Relaxed structures from a DFT study of S at the Σ9 (221)[1-10] symmetric tilt grain boundary in fcc Cu

They can include metastable forms and reference structures, such as a clean host or a free molecule. Learned potentials proposed many of the starting structures, and made any amorphous part.

A bicrystal and its third vector (Cu159S), relaxed in r2SCAN:
160
Lattice="5.0567 7.5851 -0.0062 -5.0567 7.5851 -0.0055 -0.0018 -0.0188 24.3662" pbc="T T T"
Cu 0.012 0.87 0.544
Cu -2.516 8.456 0.543
Cu 0.01 8.456 0.544
Cu 2.539 8.455 0.544
Cu -1.253 2.918 1.055
Cu 1.276 2.917 1.05
Cu -1.253 10.504 1.051
Cu 1.275 10.502 1.05
Cu -2.518 5.09 1.564
Cu 0.012 5.09 1.557
Cu 2.54 5.085 1.567
Cu 0.012 12.67 1.561
Cu -3.783 7.143 2.221
Cu -1.253 7.146 2.227
Cu 1.277 7.143 2.215
Cu 3.804 7.14 2.22
Cu 0.011 1.675 2.857
Cu -2.516 9.259 2.86
Cu 0.009 9.259 2.86
Cu 2.539 9.259 2.857
Cu -1.253 3.81 3.388
Cu 1.275 3.807 3.385
Cu -1.253 11.394 3.388
Cu 1.275 11.392 3.385
Cu -2.519 5.902 3.991
Cu 0.012 5.902 3.985
Cu 2.538 5.9 3.996
Cu 0.011 13.485 3.99
Cu -3.782 7.992 4.613
Cu -1.254 7.991 4.629
Cu 1.274 7.992 4.618
Cu 3.803 7.992 4.618
Cu 0.009 2.533 5.187
Cu -2.518 10.12 5.191
Cu 0.01 10.119 5.191
Cu 2.54 10.118 5.186
Cu -1.254 4.645 5.771
Cu 1.275 4.639 5.773
Cu -1.254 12.224 5.777
Cu 1.273 12.224 5.773
Cu -2.523 6.723 6.404
Cu 0.014 6.724 6.399
Cu 2.539 6.725 6.402
Cu 0.009 14.31 6.397
Cu -3.786 8.836 6.967
Cu -1.255 8.835 6.98
Cu 1.277 8.835 6.974
Cu 3.802 8.836 6.979
Cu 0.004 3.382 7.545
Cu 2.543 10.967 7.545
Cu -2.522 10.963 7.558
Cu 0.012 10.963 7.558
Cu -1.255 5.474 8.184
Cu 1.277 5.469 8.189
Cu -1.255 13.051 8.189
Cu 1.269 13.054 8.188
Cu -2.523 7.567 8.789
Cu 0.012 7.568 8.785
Cu 2.538 7.564 8.787
Cu 0.008 15.149 8.781
Cu -1.255 2.109 9.321
Cu 1.253 2.108 9.302
Cu -1.255 9.698 9.291
Cu 1.293 9.694 9.304
Cu 0.005 4.233 9.949
Cu -2.516 4.233 9.954
Cu 2.532 4.236 9.976
Cu 0.014 11.82 9.972
Cu -3.778 6.289 10.622
Cu -1.256 6.297 10.611
Cu 1.265 6.29 10.616
Cu 3.8 6.313 10.602
Cu 0.003 0.858 11.133
Cu -2.541 8.442 11.129
Cu 0.029 8.447 11.133
Cu 2.541 8.444 11.135
Cu -1.254 2.915 11.642
Cu 1.215 2.924 11.641
Cu 1.334 10.512 11.64
S -1.264 10.383 11.69
Cu -2.515 6.677 12.738
Cu -0.002 6.678 12.731
Cu 2.534 6.673 12.725
Cu 0.006 14.258 12.719
Cu -1.258 12.191 13.181
Cu -1.259 4.628 13.27
Cu 1.243 4.641 13.274
Cu 1.295 12.226 13.274
Cu -0.002 2.45 13.755
Cu -2.547 10.037 13.775
Cu 0.031 10.036 13.771
Cu 2.543 10.035 13.754
Cu -3.79 7.975 14.403
Cu -1.258 7.969 14.435
Cu 1.274 7.975 14.408
Cu 3.799 7.976 14.411
Cu 2.542 5.852 15.041
Cu -0.002 13.437 15.035
Cu -2.518 5.873 15.074
Cu 0.002 5.874 15.068
Cu -1.258 3.733 15.6
Cu 1.267 3.729 15.585
Cu -1.258 11.315 15.568
Cu 1.273 11.313 15.584
Cu 0.002 1.635 16.183
Cu -2.523 9.224 16.181
Cu 0.007 9.224 16.18
Cu 2.539 9.22 16.183
Cu -3.793 7.128 16.818
Cu -1.258 7.133 16.84
Cu 1.278 7.128 16.811
Cu 3.799 7.125 16.815
Cu -2.524 5.004 17.398
Cu 0.009 5.005 17.392
Cu 2.536 5.002 17.386
Cu 0.006 12.587 17.38
Cu -1.257 2.895 17.978
Cu 1.269 2.896 17.968
Cu -1.257 10.483 17.967
Cu 1.273 10.48 17.968
Cu 0.006 0.809 18.592
Cu -2.525 8.396 18.591
Cu 0.01 8.396 18.591
Cu 2.537 8.394 18.592
Cu -3.788 6.287 19.183
Cu -1.257 6.286 19.188
Cu 1.274 6.287 19.177
Cu 3.8 6.285 19.174
Cu 0.007 4.158 19.749
Cu 2.535 4.16 19.748
Cu 0.009 11.745 19.743
Cu -2.521 4.158 19.755
Cu -1.256 2.067 20.387
Cu 1.271 2.069 20.38
Cu -1.256 9.653 20.376
Cu 1.273 9.654 20.38
Cu -5.049 7.56 20.975
Cu -2.52 7.564 20.979
Cu 0.007 7.564 20.978
Cu 2.537 7.56 20.981
Cu -1.256 5.427 21.517
Cu 1.272 5.427 21.508
Cu -1.256 13.012 21.502
Cu 1.272 13.012 21.507
Cu -2.521 10.898 22.147
Cu 0.009 10.898 22.147
Cu 0.009 3.311 22.151
Cu 2.536 10.896 22.151
Cu -3.785 8.841 22.8
Cu -1.256 8.844 22.807
Cu 1.273 8.841 22.806
Cu 3.801 8.841 22.806
Cu -2.521 6.674 23.321
Cu 0.011 6.674 23.315
Cu 2.539 6.67 23.322
Cu 0.008 14.255 23.317
Cu -1.255 4.625 23.828
Cu 1.273 4.623 23.822
Cu -1.255 12.21 23.822
Cu 1.273 12.208 23.822

A bicrystal and its third vector (Cu79S), relaxed in r2SCAN:
80
Lattice="5.0567 0 -0.0007 2.5284 7.5851 -0.0063 -0.0032 -0.019 24.3832" pbc="T T T"
Cu 2.533 0.872 0.543
Cu 5.06 0.872 0.543
Cu 1.268 2.917 1.053
Cu 3.796 2.92 1.051
Cu 2.533 5.088 1.561
Cu 5.062 5.088 1.56
Cu 3.797 7.145 2.217
Cu 6.325 7.143 2.216
Cu 2.535 1.675 2.859
Cu 5.058 1.675 2.859
Cu 3.797 3.814 3.387
Cu 6.325 3.809 3.385
Cu 2.534 5.905 3.989
Cu 5.059 5.904 3.989
Cu 1.268 0.413 4.625
Cu 3.796 0.405 4.622
Cu 2.534 2.538 5.187
Cu 5.059 2.538 5.186
Cu 3.796 4.643 5.78
Cu 6.325 4.646 5.767
Cu 2.533 6.725 6.403
Cu 5.059 6.725 6.402
Cu 1.267 1.257 6.976
Cu 3.796 1.254 6.969
Cu 5.062 3.389 7.549
Cu 2.529 3.389 7.55
Cu 3.795 5.469 8.204
Cu 6.324 5.476 8.189
Cu 2.534 7.575 8.78
Cu 5.056 7.575 8.78
Cu 1.267 2.122 9.284
Cu 3.796 2.124 9.293
Cu 2.525 4.244 9.977
Cu 5.063 4.246 9.973
Cu 3.794 6.285 10.628
Cu 6.322 6.344 10.601
Cu 2.539 0.867 11.124
Cu 5.056 0.866 11.123
S 1.27 2.796 11.725
Cu 3.799 2.935 11.655
Cu 2.523 6.687 12.736
Cu 5.058 6.688 12.735
Cu 6.318 4.616 13.204
Cu 3.791 4.665 13.297
Cu 2.544 2.461 13.796
Cu 5.039 2.461 13.798
Cu 1.262 0.38 14.45
Cu 3.79 0.399 14.427
Cu 2.511 5.864 15.061
Cu 5.071 5.864 15.06
Cu 1.262 3.737 15.597
Cu 3.79 3.738 15.604
Cu 2.522 1.641 16.201
Cu 5.058 1.64 16.202
Cu 3.79 7.119 16.832
Cu 6.319 7.135 16.833
Cu 2.526 5.005 17.402
Cu 5.055 5.005 17.402
Cu 1.262 2.902 17.987
Cu 3.79 2.898 17.987
Cu 2.524 0.812 18.605
Cu 5.057 0.811 18.605
Cu 3.791 6.288 19.194
Cu 6.319 6.288 19.192
Cu 2.527 4.16 19.764
Cu 5.054 4.16 19.763
Cu 1.262 2.072 20.397
Cu 3.791 2.066 20.396
Cu 2.527 7.563 20.989
Cu 5.055 7.563 20.989
Cu 3.792 5.426 21.522
Cu 6.32 5.428 21.525
Cu 2.529 3.313 22.167
Cu 5.054 3.313 22.166
Cu 1.264 1.257 22.822
Cu 3.792 1.256 22.824
Cu 2.53 6.672 23.332
Cu 5.056 6.672 23.331
Cu 3.793 4.627 23.842
Cu 6.321 4.623 23.84
